Relaxed point defects in GaIn4As5 (P21)

Each is one defect in a periodic cell, named by the atoms that it adds and removes. Nearby atoms may have rearranged, and its site needn't be the most stable one. Unless it was free, the lattice is the bulk crystal's, which may come from another functional.

One interstitial As atom (As31Ga6In24, charge +2, atomic moments summing to 0.5 μB), loosely relaxed in r2SCAN:
61
Lattice="-7.3504 -6.9808 -0.0009 3.6724 -6.9808 -10.6139 3.678 -6.9808 10.6148" pbc="T T T"
As -2.559 -14.855 -8.513
Ga 2.479 -7.074 -8.494
As 1.277 -7.838 -6.477
In -1.227 -13.997 -6.425
As -1.293 -11.357 -6.377
In 1.188 -10.483 -6.356
In 2.436 -13.985 -4.29
In 2.461 -7.017 -4.283
As -2.407 -14.827 -4.224
In -2.45 -10.477 -4.185
In 4.883 -10.473 -4.234
As -2.441 -7.849 -4.179
As -4.936 -11.362 -4.059
As 2.385 -11.341 -4.143
As -1.058 -18.349 -2.182
As 1.25 -15.009 -2.174
Ga 1.168 -10.422 -2.249
Ga 1.232 -17.469 -2.136
In -1.163 -13.972 -2.088
As -1.091 -11.33 -2.079
As -6.074 -8.021 -2.128
As 1.259 -7.991 -2.149
As -1.06 -4.367 -2.077
Ga 1.238 -3.496 -2.094
In -1.185 -7.008 -2.042
As 2.402 -18.311 -0.151
As 2.4 -11.317 -0.156
In 2.432 -14.029 -0.065
As -4.955 -11.341 -0.125
In 5.02 -10.41 -0.123
In -2.471 -10.473 0.013
In -4.911 -7 -0.009
In 2.437 -6.999 -0.026
In -2.432 -3.505 0.014
As -2.396 -14.787 0.118
As 4.958 -14.819 0.118
As -2.408 -7.833 0.142
In 0.993 -10.386 2.04
In 1.316 -17.381 2.055
As 1.103 -14.768 2.113
Ga -1.23 -13.998 2.114
As 3.62 -11.96 2.065
As -1.341 -11.534 2.141
As 1.079 -7.779 2.099
Ga -1.255 -6.979 2.116
As -1.282 -4.518 2.145
In 1.159 -3.536 2.063
As -1.207 -18.517 2.165
As -2.392 -14.789 4.126
As -2.391 -7.836 4.121
As -4.95 -11.355 4.214
As 2.391 -11.281 4.241
In 2.441 -7.003 4.209
In 2.439 -13.993 4.267
In -2.481 -10.47 4.273
In 4.974 -10.409 4.405
In -1.244 -13.984 6.353
As 1.256 -7.843 6.4
As -1.315 -11.348 6.469
In 1.141 -10.451 6.573
In 2.525 -7.035 8.547

One interstitial As atom (As31Ga6In24, charge -2, atomic moments summing to 0.5 μB), loosely relaxed in r2SCAN:
61
Lattice="-7.3504 -6.9808 -0.0009 3.6724 -6.9808 -10.6139 3.678 -6.9808 10.6148" pbc="T T T"
Ga 2.642 -7.274 -8.476
As -4.239 -12.126 -7.47
As -1.29 -11.263 -6.6
In -1.267 -13.897 -6.474
As 1.258 -7.963 -6.503
In 1.188 -10.578 -6.287
In -2.507 -10.461 -4.39
In 2.417 -6.893 -4.402
As -2.438 -14.762 -4.255
In 2.423 -13.964 -4.256
As -2.422 -7.803 -4.304
As -5.07 -11.229 -4.197
In 4.839 -10.421 -4.16
As 2.361 -11.329 -4.07
As -1.186 -11.279 -2.224
As -6.105 -7.986 -2.158
As 1.233 -7.965 -2.248
As -1.131 -18.249 -2.063
Ga 1.173 -17.436 -2.097
As 1.287 -14.949 -2.086
In -1.154 -13.924 -2.112
Ga 1.108 -10.435 -2.14
In -1.201 -6.979 -2.13
As -1.118 -4.327 -2.062
Ga 1.197 -3.482 -2.141
As 2.433 -18.296 -0.173
As -4.953 -11.373 -0.199
As 2.408 -11.116 -0.202
In -2.477 -10.475 -0.061
In -4.893 -6.983 -0.052
In 2.393 -7.031 -0.093
In 2.459 -13.757 0.023
In -2.432 -3.447 0.043
As 4.966 -14.757 0.146
As -2.417 -14.694 0.087
As -2.384 -7.825 0.081
In 5.188 -10.333 0.181
In 0.815 -17.392 1.725
In 1.143 -10.46 2.048
As -6.077 -8.07 2.046
In 1.246 -3.687 2.043
As 1.075 -14.726 2.07
Ga -1.235 -13.868 2.06
As -1.322 -11.413 2.107
As 1.089 -7.797 2.094
Ga -1.24 -6.984 2.092
As -1.253 -4.519 2.15
As 4.522 -11.8 2.176
As -2.404 -14.709 4.089
In 2.503 -13.846 4.113
As -2.408 -7.789 4.124
In 2.424 -6.979 4.221
As -4.961 -11.342 4.291
In -2.492 -10.428 4.258
In 4.555 -10.311 4.324
As 2.087 -11.243 4.409
In -1.235 -13.943 6.329
As 1.243 -7.805 6.434
As -1.43 -11.3 6.51
In 1.023 -10.428 6.608
In 2.507 -6.932 8.565

One interstitial Ga atom (As30Ga7In24, charge +3), loosely relaxed in r2SCAN:
61
Lattice="-7.3504 -6.9808 -0.0009 3.6724 -6.9808 -10.6139 3.678 -6.9808 10.6148" pbc="T T T"
As -2.592 -14.804 -8.538
Ga 2.442 -6.967 -8.49
As 1.287 -7.8 -6.482
In -1.439 -13.903 -6.386
As -1.25 -11.302 -6.412
In 1.221 -10.431 -6.354
In 2.441 -6.962 -4.273
As -2.415 -14.818 -4.157
In -2.447 -10.454 -4.212
In 4.879 -10.459 -4.183
As -2.389 -7.82 -4.224
In 2.331 -13.797 -4.086
As -4.943 -11.307 -4.14
As 2.365 -11.21 -4.113
As -6.06 -8.014 -2.163
As -1.098 -18.293 -2.123
Ga 1.226 -17.474 -2.125
As 1.234 -15.003 -2.069
As -1.095 -11.291 -2.116
Ga 1.197 -10.437 -2.094
As 1.242 -7.98 -2.12
In -1.184 -6.949 -2.083
As -1.075 -4.306 -2.077
Ga 1.243 -3.502 -2.144
In -1.164 -13.923 -2.035
As 2.412 -11.298 -0.158
In 2.575 -6.931 -0.153
As 2.387 -18.278 -0.137
As -4.94 -11.293 -0.139
In 2.42 -13.942 0.023
In -2.434 -10.465 -0.008
In 4.918 -10.488 0.02
In -4.924 -6.947 -0.024
In -2.476 -3.463 -0.007
As 4.922 -14.788 0.149
As -2.429 -7.82 0.08
As -2.351 -14.822 0.153
In 1.179 -10.552 2.028
Ga -1.304 -6.867 1.996
In 1.147 -3.475 2.015
As -1.26 -18.469 2.132
In 1.16 -17.444 2.052
As 1.11 -14.795 2.134
Ga -1.188 -13.947 2.117
As -1.278 -11.48 2.119
As 1.075 -7.79 2.116
As -1.286 -4.44 2.117
As -2.3 -14.816 4.128
As -2.337 -7.779 4.144
In 2.463 -13.931 4.207
As 2.429 -11.294 4.214
As -4.971 -11.224 4.203
In 2.665 -6.821 4.173
In -2.462 -10.531 4.27
In 4.923 -10.483 4.268
Ga 0.04 -8.367 4.275
In -1.186 -13.942 6.343
As 1.227 -7.798 6.32
In 1.252 -10.552 6.443
As -1.278 -11.299 6.488
In 2.607 -6.945 8.702

One interstitial In atom (As30Ga6In25, charge +3), loosely relaxed in r2SCAN:
61
Lattice="-7.3504 -6.9808 -0.0009 3.6724 -6.9808 -10.6139 3.678 -6.9808 10.6148" pbc="T T T"
Ga 2.674 -7.068 -8.509
As 1.263 -7.78 -6.544
In -1.187 -13.955 -6.405
As -1.285 -11.322 -6.423
In 1.205 -10.456 -6.404
As -2.43 -14.806 -4.254
In 2.477 -13.913 -4.325
In 4.895 -10.448 -4.274
In 2.424 -6.97 -4.285
As 2.39 -11.277 -4.178
In -2.437 -10.536 -4.192
As -4.941 -11.328 -4.089
As -2.509 -7.905 -4.026
As 1.197 -15.021 -2.278
As -1.089 -18.31 -2.186
Ga 1.229 -17.489 -2.19
Ga 1.215 -10.455 -2.19
In -1.223 -13.951 -2.084
As -1.071 -11.327 -2.098
As -6.106 -8.014 -2.124
As 1.283 -8.002 -2.148
As -1.076 -4.332 -2.141
Ga 1.234 -3.49 -2.113
In -1.131 -6.976 -1.993
As 2.399 -18.303 -0.194
In 2.327 -14.025 -0.183
As -4.928 -11.331 -0.155
As 2.427 -11.294 -0.17
In 4.977 -10.418 -0.098
In -4.877 -6.989 -0.057
In -2.44 -10.464 -0.015
In 2.451 -6.984 -0.028
In -2.447 -3.501 -0.023
As -2.389 -14.787 0.128
As -2.389 -7.827 0.148
As 4.979 -14.789 0.151
In 1.286 -17.404 2.002
In 1.098 -10.394 2.016
In 1.191 -3.562 2.034
As -1.244 -18.496 2.14
As 1.11 -14.771 2.139
Ga -1.226 -13.951 2.104
In 3.668 -12.744 2.126
As -1.274 -11.492 2.114
As -6.101 -7.897 2.091
As 1.094 -7.777 2.094
Ga -1.251 -6.973 2.124
As -1.265 -4.502 2.104
As -2.372 -14.786 4.111
As -2.368 -7.821 4.128
As -4.918 -11.335 4.192
As 2.459 -11.323 4.201
In -2.449 -10.456 4.233
In 2.467 -6.975 4.184
In 4.989 -10.413 4.349
In 2.295 -14.054 4.456
In -1.289 -13.964 6.354
As -1.29 -11.332 6.435
As 1.276 -7.823 6.377
In 1.167 -10.438 6.455
In 2.511 -6.986 8.539

One interstitial In atom (As30Ga6In25, charge +1), relaxed in r2SCAN:
61
Lattice="-7.3504 -6.9808 -0.0009 3.6724 -6.9808 -10.6139 3.678 -6.9808 10.6148" pbc="T T T"
As -2.501 -14.811 -8.518
Ga 2.562 -7.005 -8.51
As 1.254 -7.796 -6.493
In -1.204 -13.916 -6.41
As -1.247 -11.283 -6.388
In 1.237 -10.449 -6.339
In 2.458 -13.908 -4.316
In 2.423 -6.954 -4.292
As -2.44 -14.772 -4.247
In -2.459 -10.499 -4.188
In 4.904 -10.427 -4.222
As -4.965 -11.301 -4.109
As 2.404 -11.277 -4.13
As -2.52 -7.868 -4.061
As 1.184 -15.012 -2.286
Ga 1.211 -10.412 -2.169
As 1.262 -7.958 -2.151
As -1.088 -18.284 -2.136
Ga 1.221 -17.474 -2.14
In -1.215 -13.929 -2.094
As -1.082 -11.293 -2.095
As -6.099 -7.981 -2.117
As -1.071 -4.315 -2.093
Ga 1.233 -3.469 -2.109
In -1.158 -6.949 -2.012
As 2.428 -18.254 -0.154
In 2.337 -14.017 -0.218
As 2.378 -11.274 -0.17
As -4.938 -11.293 -0.138
In -2.442 -10.443 0.009
In 4.949 -10.41 -0.046
In 2.444 -6.956 -0.025
In -4.885 -6.939 -0.035
In -2.413 -3.471 0.007
As -2.394 -14.76 0.124
As 4.939 -14.78 0.108
As -2.391 -7.797 0.153
As -1.178 -18.409 2.134
In 1.262 -17.373 2.051
As 1.123 -14.737 2.106
Ga -1.218 -13.941 2.112
In 3.618 -12.666 2.105
As -1.294 -11.473 2.138
In 1.102 -10.411 2.072
As 1.1 -7.775 2.102
Ga -1.223 -6.945 2.12
As -1.259 -4.476 2.14
In 1.183 -3.499 2.057
As -2.391 -14.764 4.117
As -2.378 -7.793 4.116
As -4.928 -11.299 4.217
In 2.448 -6.95 4.203
As 2.372 -11.275 4.296
In -2.45 -10.435 4.27
In 4.926 -10.41 4.315
In 2.331 -14.02 4.423
In -1.298 -13.936 6.355
As 1.255 -7.79 6.4
As -1.294 -11.303 6.476
In 1.181 -10.41 6.501
In 2.506 -6.965 8.544

One interstitial In atom (As30Ga6In25, charge +2, atomic moments summing to 0.6 μB), relaxed in r2SCAN:
61
Lattice="-7.3504 -6.9808 -0.0009 3.6724 -6.9808 -10.6139 3.678 -6.9808 10.6148" pbc="T T T"
As -2.476 -14.826 -8.514
Ga 2.606 -7.025 -8.505
As 1.256 -7.777 -6.51
In -1.199 -13.921 -6.403
As -1.268 -11.288 -6.394
In 1.219 -10.441 -6.36
In 2.466 -13.9 -4.321
In 2.421 -6.95 -4.284
As -2.44 -14.774 -4.246
In -2.449 -10.502 -4.179
In 4.896 -10.422 -4.236
As -4.955 -11.301 -4.087
As 2.396 -11.266 -4.143
As -2.511 -7.869 -4.045
As 1.183 -15.004 -2.286
As -1.092 -18.284 -2.155
Ga 1.219 -17.468 -2.155
Ga 1.208 -10.423 -2.172
In -1.225 -13.927 -2.087
As -1.081 -11.296 -2.083
As -6.107 -7.983 -2.115
As 1.271 -7.97 -2.143
As -1.083 -4.308 -2.105
Ga 1.227 -3.466 -2.099
In -1.148 -6.949 -1.997
As 2.404 -18.263 -0.164
In 2.323 -14.018 -0.205
As 2.402 -11.277 -0.152
As -4.938 -11.296 -0.136
In 4.961 -10.394 -0.069
In -2.447 -10.438 0.011
In 2.444 -6.954 -0.021
In -4.887 -6.949 -0.04
In -2.441 -3.471 0.008
As -2.393 -14.755 0.132
As 4.947 -14.766 0.132
As -2.396 -7.796 0.155
In 1.267 -17.38 2.041
As -1.224 -18.437 2.143
As 1.114 -14.741 2.121
Ga -1.223 -13.93 2.115
In 3.633 -12.676 2.107
As -1.29 -11.467 2.138
In 1.09 -10.385 2.056
As 1.095 -7.76 2.103
Ga -1.238 -6.946 2.124
As -1.266 -4.474 2.131
In 1.182 -3.513 2.057
As -2.383 -14.76 4.12
As -2.377 -7.791 4.124
As -4.927 -11.302 4.215
As 2.415 -11.287 4.248
In 2.457 -6.947 4.199
In -2.453 -10.43 4.265
In 4.956 -10.395 4.347
In 2.319 -14.029 4.435
In -1.293 -13.937 6.361
As 1.264 -7.799 6.391
As -1.294 -11.305 6.465
In 1.173 -10.416 6.485
In 2.503 -6.963 8.543

In in place of one As atom (As29Ga6In25, charge -2), relaxed in r2SCAN:
60
Lattice="-7.3504 -6.9808 -0.0009 3.6724 -6.9808 -10.6139 3.678 -6.9808 10.6148" pbc="T T T"
As -2.591 -14.866 -8.498
Ga 2.467 -6.941 -8.495
As 1.264 -7.819 -6.512
In -1.24 -13.94 -6.449
As -1.307 -11.307 -6.376
In 1.177 -10.478 -6.41
In 2.431 -13.915 -4.291
In 4.836 -10.468 -4.257
In 2.451 -7.012 -4.301
As -2.403 -14.814 -4.24
As -4.918 -11.349 -4.157
As 2.337 -11.277 -4.177
In -2.431 -10.459 -4.188
As -2.425 -7.819 -4.203
As -1.166 -18.266 -2.186
Ga 1.149 -17.415 -2.16
As 1.249 -14.93 -2.177
Ga 1.244 -3.558 -2.18
In -1.175 -13.953 -2.077
As -1.086 -11.313 -2.102
Ga 1.235 -10.477 -2.116
As -6.085 -8.084 -2.148
As 1.273 -8.001 -2.141
As -1.05 -4.348 -2.094
In -1.181 -6.989 -2.04
In 2.399 -18.301 -0.181
As -4.944 -11.323 -0.137
As 2.405 -11.33 -0.129
In 2.454 -14.005 -0.01
In -2.427 -10.51 0.004
In 4.921 -10.504 0.006
In -4.905 -7.023 -0.022
In 2.452 -6.988 -0.01
In -2.411 -3.477 0.035
As -2.387 -14.816 0.13
As 5.008 -14.757 0.135
As -2.375 -7.896 0.143
In 1.168 -17.416 2.051
Ga -1.227 -13.959 2.124
As -1.27 -11.498 2.123
In 1.171 -10.494 2.064
As 1.107 -7.839 2.116
Ga -1.22 -7.001 2.105
As -1.202 -4.535 2.149
In 1.195 -3.528 2.101
As -1.289 -18.437 2.176
As 1.088 -14.751 2.151
As -2.376 -14.807 4.142
As -2.391 -7.816 4.117
In 2.442 -13.907 4.226
As -4.891 -11.348 4.232
In 2.459 -7.004 4.224
As 2.382 -11.278 4.271
In -2.412 -10.465 4.252
In 4.881 -10.47 4.29
In -1.249 -13.946 6.374
As 1.246 -7.822 6.421
As -1.314 -11.295 6.459
In 1.189 -10.469 6.485
In 2.547 -6.956 8.549

In in place of one As atom (As29Ga6In25, charge -1, atomic moments summing to 0.6 μB), relaxed in r2SCAN:
60
Lattice="-7.3504 -6.9808 -0.0009 3.6724 -6.9808 -10.6139 3.678 -6.9808 10.6148" pbc="T T T"
As -2.594 -14.872 -8.491
Ga 2.469 -6.954 -8.476
As 1.266 -7.825 -6.502
In -1.237 -13.941 -6.44
As -1.285 -11.307 -6.406
In 1.201 -10.477 -6.4
In 2.455 -13.914 -4.297
In 2.45 -7.02 -4.291
As -2.399 -14.814 -4.231
As -4.915 -11.359 -4.159
As 2.381 -11.279 -4.16
In -2.432 -10.47 -4.214
In 4.886 -10.463 -4.219
As -2.427 -7.829 -4.201
Ga 1.18 -17.318 -2.24
As 1.254 -14.881 -2.163
Ga 1.267 -3.565 -2.175
As -1.093 -18.27 -2.115
In -1.198 -13.946 -2.063
As -1.086 -11.312 -2.113
Ga 1.234 -10.48 -2.122
As -6.083 -8.096 -2.138
As 1.272 -8.008 -2.136
As -1.034 -4.368 -2.14
In -1.182 -7.012 -2.038
In 2.403 -18.321 -0.172
As -4.949 -11.332 -0.128
As 2.403 -11.32 -0.129
In -2.37 -3.433 -0.07
In 2.45 -13.981 0.022
In -2.43 -10.52 0.002
In 4.914 -10.49 0.033
In -4.906 -7.052 -0.015
In 2.443 -6.995 -0.005
As -2.392 -14.809 0.143
As 5 -14.745 0.135
As -2.38 -7.905 0.144
In 1.123 -17.41 2.042
Ga -1.23 -13.952 2.134
As -1.274 -11.495 2.135
In 1.161 -10.484 2.061
As 1.097 -7.833 2.12
Ga -1.232 -7.008 2.106
As -1.275 -4.534 2.101
In 1.148 -3.532 2.079
As 1.081 -14.752 2.161
As 6.04 -11.47 2.195
As -2.38 -14.804 4.147
As -2.392 -7.816 4.127
In 2.444 -13.916 4.236
As -4.933 -11.351 4.229
As 2.381 -11.289 4.25
In -2.455 -10.462 4.242
In 2.457 -7.006 4.22
In 4.871 -10.466 4.306
In -1.25 -13.969 6.383
As 1.261 -7.822 6.425
As -1.31 -11.309 6.459
In 1.198 -10.466 6.451
In 2.559 -6.967 8.552

As in place of one Ga atom (As61Ga11In48, charge +2), relaxed in r2SCAN:
120
Lattice="0 -13.9617 0 -11.0228 0 10.6131 -11.0283 0 -10.6157" pbc="T T T"
In -9.879 -10.44 -8.564
In -9.865 -3.504 -8.562
Ga -12.295 -13.955 -8.493
As -12.289 -11.487 -8.476
As -9.952 -7.8 -8.511
Ga -12.276 -6.981 -8.494
As -12.291 -4.509 -8.476
As -9.976 -0.851 -8.51
As -13.427 -7.82 -6.491
As -13.431 -0.839 -6.487
In -8.649 -13.912 -6.436
As -8.633 -11.296 -6.401
In -13.472 -10.463 -6.352
In -8.586 -6.977 -6.409
As -8.607 -4.327 -6.398
In -13.47 -3.483 -6.352
In -12.239 -13.953 -4.296
In -12.257 -6.975 -4.28
In -4.908 -6.981 -4.258
In -4.853 -13.923 -4.21
In -17.151 -10.455 -4.234
In -9.807 -10.453 -4.191
As -17.121 -7.82 -4.224
As -9.765 -7.819 -4.216
In -17.151 -3.488 -4.222
In -9.797 -3.49 -4.2
As -9.739 -0.85 -4.224
As -17.133 -0.85 -4.211
As -12.304 -11.312 -4.133
As -4.937 -11.296 -4.103
As -12.301 -4.329 -4.136
As -4.949 -4.322 -4.127
As -13.421 -1.031 -2.169
As -6.105 -1.022 -2.152
In -15.816 -13.924 -2.114
As -15.768 -11.296 -2.133
As -8.431 -11.31 -2.11
Ga -6.121 -10.466 -2.103
Ga -13.456 -10.449 -2.142
As -13.437 -7.983 -2.149
As -6.094 -7.998 -2.139
In -15.871 -6.981 -2.066
In -8.52 -6.977 -2.053
As -15.782 -4.321 -2.115
As -8.433 -4.327 -2.105
Ga -13.459 -3.507 -2.135
Ga -6.119 -3.497 -2.121
In -8.53 -13.951 -2.048
As -12.274 -11.291 -0.154
In -12.253 -13.923 -0.082
As -19.664 -11.287 -0.132
As -4.937 -11.31 -0.125
In -17.163 -10.479 -0.067
As -19.639 -4.319 -0.13
As -12.284 -4.32 -0.133
As -4.938 -4.322 -0.133
In -4.925 -13.957 -0.011
In -19.69 -13.916 0.016
In -9.756 -10.46 0.009
In -2.434 -10.463 0.008
In -19.624 -6.983 -0.013
In -12.263 -6.983 -0.014
In -4.922 -6.975 -0.006
In -17.121 -3.554 0.014
In -9.768 -3.496 0.013
In -2.432 -3.486 0.007
As -17.108 -7.832 0.123
As -9.755 -7.813 0.13
As -2.413 -7.815 0.126
As -17.114 -0.827 0.112
As -9.768 -0.841 0.141
As -2.416 -0.835 0.123
In -13.449 -10.481 2.049
Ga -8.58 -13.953 2.122
As -15.956 -11.476 2.139
As -8.601 -11.486 2.14
In -6.171 -10.469 2.055
As -13.613 -7.836 2.103
As -6.266 -7.823 2.104
Ga -15.934 -7.031 2.122
Ga -8.579 -6.984 2.122
As -15.955 -4.554 2.137
As -8.595 -4.512 2.139
In -13.537 -3.557 2.051
In -6.171 -3.487 2.052
As -13.597 -0.836 2.104
As -6.269 -0.84 2.104
As -15.933 -0.006 2.121
As -17.095 -7.837 4.128
As -9.743 -7.817 4.122
As -17.101 -0.829 4.138
As -9.752 -0.845 4.112
In -4.908 -13.953 4.209
As -12.269 -11.298 4.237
As -4.926 -11.321 4.213
In -12.248 -6.977 4.207
In -4.905 -6.971 4.201
As -12.276 -4.328 4.217
As -4.927 -4.333 4.215
In -12.234 -13.915 4.273
In -17.178 -10.478 4.336
In -9.767 -10.458 4.263
In -17.13 -3.551 4.253
In -9.778 -3.494 4.257
In -8.59 -13.948 6.338
In -8.582 -6.975 6.342
In -13.459 -10.436 6.423
As -13.436 -7.805 6.399
In -13.46 -3.501 6.416
As -13.418 -0.86 6.418
As -8.622 -11.309 6.486
As -8.625 -4.328 6.481
As -12.104 -11.31 8.51
Ga -9.796 -10.461 8.47
As -9.761 -7.993 8.467
As -12.095 -4.326 8.515
Ga -9.781 -3.497 8.48
As -9.733 -1.022 8.476
In -12.173 -13.954 8.583
In -12.19 -6.975 8.568

As in place of one In atom (As61Ga12In47, charge +2), relaxed in r2SCAN:
120
Lattice="0 -13.9617 0 -11.0228 0 10.6131 -11.0283 0 -10.6157" pbc="T T T"
In -9.878 -10.521 -8.609
As -12.31 -11.474 -8.471
As -9.933 -7.867 -8.506
Ga -12.25 -7 -8.488
As -12.266 -4.512 -8.483
In -9.83 -3.522 -8.54
Ga -12.272 -13.927 -8.434
As -9.862 -0.794 -8.418
As -13.429 -7.794 -6.487
As -13.446 -0.865 -6.493
As -8.584 -13.947 -6.416
As -8.609 -11.454 -6.399
In -13.485 -10.429 -6.351
In -8.579 -7.031 -6.412
As -8.606 -4.392 -6.402
In -13.466 -3.52 -6.355
As -9.701 -0.795 -4.353
In -12.282 -13.918 -4.322
In -12.243 -6.987 -4.272
In -4.915 -6.988 -4.275
In -4.941 -13.924 -4.217
In -17.149 -10.452 -4.218
In -9.818 -10.52 -4.163
As -9.758 -7.878 -4.232
As -17.121 -7.819 -4.223
In -17.144 -3.487 -4.216
In -9.774 -3.51 -4.242
As -17.123 -0.849 -4.224
As -12.328 -11.293 -4.133
As -4.937 -11.293 -4.115
As -12.282 -4.325 -4.133
As -4.953 -4.326 -4.146
As -13.382 -1.018 -2.166
In -15.83 -13.948 -2.101
In -8.464 -13.928 -2.055
As -15.78 -11.3 -2.118
As -8.413 -11.294 -2.086
Ga -13.472 -10.456 -2.111
Ga -6.099 -10.447 -2.118
As -13.433 -7.988 -2.146
As -6.086 -7.98 -2.136
In -15.863 -6.972 -2.075
In -8.525 -6.986 -2.068
As -15.766 -4.325 -2.122
As -8.438 -4.319 -2.118
Ga -13.449 -3.495 -2.129
Ga -6.108 -3.517 -2.132
As -6.064 -1.039 -2.106
As -19.624 -11.291 -0.159
As -12.29 -11.301 -0.128
As -4.93 -11.301 -0.129
As -19.643 -4.319 -0.131
As -12.292 -4.324 -0.127
As -4.93 -4.326 -0.132
In -4.877 -13.951 0.028
In -19.557 -13.926 -0.039
In -12.303 -13.949 0.014
In -9.785 -10.454 0.025
In -2.432 -10.45 -0.01
In -17.122 -10.433 -0.017
In -19.624 -6.987 -0.011
In -12.274 -6.976 -0.007
In -4.912 -6.976 0.001
In -17.12 -3.52 -0.005
In -9.784 -3.494 0.009
In -2.42 -3.5 -0.001
As -17.106 -7.791 0.111
As -9.762 -7.804 0.119
As -2.401 -7.805 0.127
As -17.079 -0.859 0.081
As -9.779 -0.836 0.087
As -2.343 -0.843 0.153
In -6.174 -3.493 2.047
Ga -8.592 -13.959 2.096
Ga -15.985 -13.924 2.071
As -15.949 -11.472 2.106
As -8.601 -11.489 2.135
In -13.509 -10.451 2.055
In -6.176 -10.459 2.051
As -13.622 -7.808 2.106
As -6.269 -7.815 2.101
Ga -15.947 -7 2.126
Ga -8.587 -6.982 2.119
As -15.962 -4.513 2.145
As -8.601 -4.509 2.133
In -13.528 -3.5 2.059
As -13.674 -0.847 2.137
As -6.272 -0.843 2.099
As -17.107 -7.868 4.125
As -9.744 -7.815 4.122
As -17.221 -0.798 4.127
As -9.746 -0.839 4.115
In -12.254 -13.944 4.201
In -4.929 -13.943 4.201
As -12.273 -11.31 4.211
As -4.93 -11.308 4.212
In -12.25 -6.974 4.203
In -4.917 -6.971 4.202
As -12.27 -4.338 4.21
As -4.93 -4.336 4.21
In -17.092 -10.519 4.26
In -9.782 -10.46 4.259
In -17.171 -3.52 4.261
In -9.781 -3.488 4.259
In -8.582 -6.973 6.34
In -8.588 -13.954 6.353
In -13.446 -10.446 6.398
As -13.445 -7.814 6.39
In -13.463 -3.495 6.393
As -13.479 -0.85 6.372
As -8.623 -11.307 6.479
As -8.622 -4.326 6.485
In -12.216 -13.947 8.539
As -12.101 -11.302 8.502
Ga -9.79 -10.456 8.464
As -9.765 -7.986 8.467
As -12.104 -4.329 8.498
Ga -9.791 -3.494 8.481
As -9.781 -1.015 8.497
In -12.197 -6.977 8.551

Ga in place of one As atom (As59Ga13In48, charge -2), relaxed in r2SCAN:
120
Lattice="0 -13.9617 0 -11.0228 0 10.6131 -11.0283 0 -10.6157" pbc="T T T"
In -9.796 -10.5 -8.671
In -9.867 -3.494 -8.568
Ga -12.253 -13.953 -8.488
As -12.28 -11.483 -8.456
As -9.968 -7.816 -8.502
Ga -12.266 -6.975 -8.494
As -12.304 -4.505 -8.487
As -9.952 -0.871 -8.529
As -13.438 -7.822 -6.495
As -13.442 -0.831 -6.493
In -8.61 -13.934 -6.443
As -8.646 -11.302 -6.403
In -13.489 -10.481 -6.367
In -8.597 -6.97 -6.433
As -8.607 -4.334 -6.402
In -13.474 -3.474 -6.363
In -12.267 -13.954 -4.275
In -4.923 -13.95 -4.284
In -12.269 -6.978 -4.275
In -4.924 -6.978 -4.29
As -12.289 -11.305 -4.151
In -17.175 -10.49 -4.172
In -9.783 -10.469 -4.216
As -17.133 -7.837 -4.218
As -9.774 -7.822 -4.228
In -17.153 -3.458 -4.211
In -9.802 -3.475 -4.223
As -17.134 -0.823 -4.213
As -9.773 -0.839 -4.232
As -4.992 -11.304 -4.149
As -12.309 -4.325 -4.141
As -4.963 -4.323 -4.139
Ga -13.466 -10.487 -2.158
As -13.45 -8.004 -2.154
As -13.459 -1.008 -2.153
In -8.532 -13.958 -2.068
As -15.763 -11.293 -2.087
As -8.438 -11.307 -2.101
Ga -6.121 -10.474 -2.128
As -6.098 -7.994 -2.148
In -15.888 -6.979 -2.052
In -8.531 -6.976 -2.07
As -15.786 -4.329 -2.124
As -8.441 -4.323 -2.116
Ga -13.477 -3.48 -2.141
Ga -6.122 -3.486 -2.132
As -6.097 -1.012 -2.147
In -15.895 -13.936 -2.033
Ga -19.66 -11.302 -0.181
As -12.303 -11.3 -0.14
As -4.935 -11.296 -0.133
As -19.649 -4.339 -0.144
As -12.307 -4.323 -0.138
As -4.944 -4.321 -0.136
In -12.286 -13.956 -0.019
In -4.917 -13.95 -0.013
In -19.639 -13.85 -0.023
In -17.251 -10.495 -0.004
In -9.796 -10.47 -0.004
In -2.404 -10.493 0.008
In -19.627 -7.001 -0.014
In -12.288 -6.98 -0.019
In -4.913 -6.981 -0.013
In -17.133 -3.49 -0.001
In -9.795 -3.488 -0.003
In -2.434 -3.462 -0.001
As -17.093 -7.808 0.126
As -9.769 -7.811 0.116
As -2.407 -7.824 0.122
As -17.133 -0.864 0.124
As -9.771 -0.837 0.116
As -2.405 -0.813 0.118
In -6.181 -3.485 2.05
Ga -15.951 -13.955 2.094
As -15.951 -11.485 2.115
As -8.612 -11.493 2.11
In -13.543 -10.479 2.058
In -6.181 -10.474 2.052
As -13.627 -7.82 2.098
As -6.275 -7.815 2.099
Ga -15.949 -6.97 2.109
Ga -8.597 -6.978 2.114
As -15.96 -4.5 2.145
As -8.615 -4.501 2.13
In -13.537 -3.477 2.052
As -13.624 -0.831 2.101
As -6.273 -0.834 2.099
Ga -8.597 -0.004 2.114
As -17.11 -7.83 4.109
As -9.753 -7.818 4.112
As -17.113 -0.819 4.11
As -9.751 -0.832 4.122
In -12.262 -13.945 4.2
In -4.919 -13.941 4.214
As -12.278 -11.305 4.215
As -4.959 -11.304 4.232
In -17.174 -10.494 4.227
In -9.781 -10.474 4.241
In -12.264 -6.975 4.197
In -4.916 -6.976 4.216
As -12.285 -4.332 4.214
As -4.937 -4.331 4.217
In -17.15 -3.462 4.256
In -9.796 -3.476 4.26
In -8.596 -6.971 6.344
In -8.61 -13.942 6.366
In -13.507 -10.476 6.4
As -13.459 -7.827 6.384
In -13.478 -3.47 6.402
As -13.453 -0.833 6.391
As -8.662 -11.297 6.453
As -8.623 -4.328 6.466
As -9.784 -7.988 8.445
In -12.166 -13.941 8.543
As -12.127 -11.293 8.467
Ga -9.774 -10.49 8.527
In -12.196 -6.975 8.545
As -12.126 -4.331 8.5
Ga -9.802 -3.503 8.468
As -9.76 -1.055 8.477
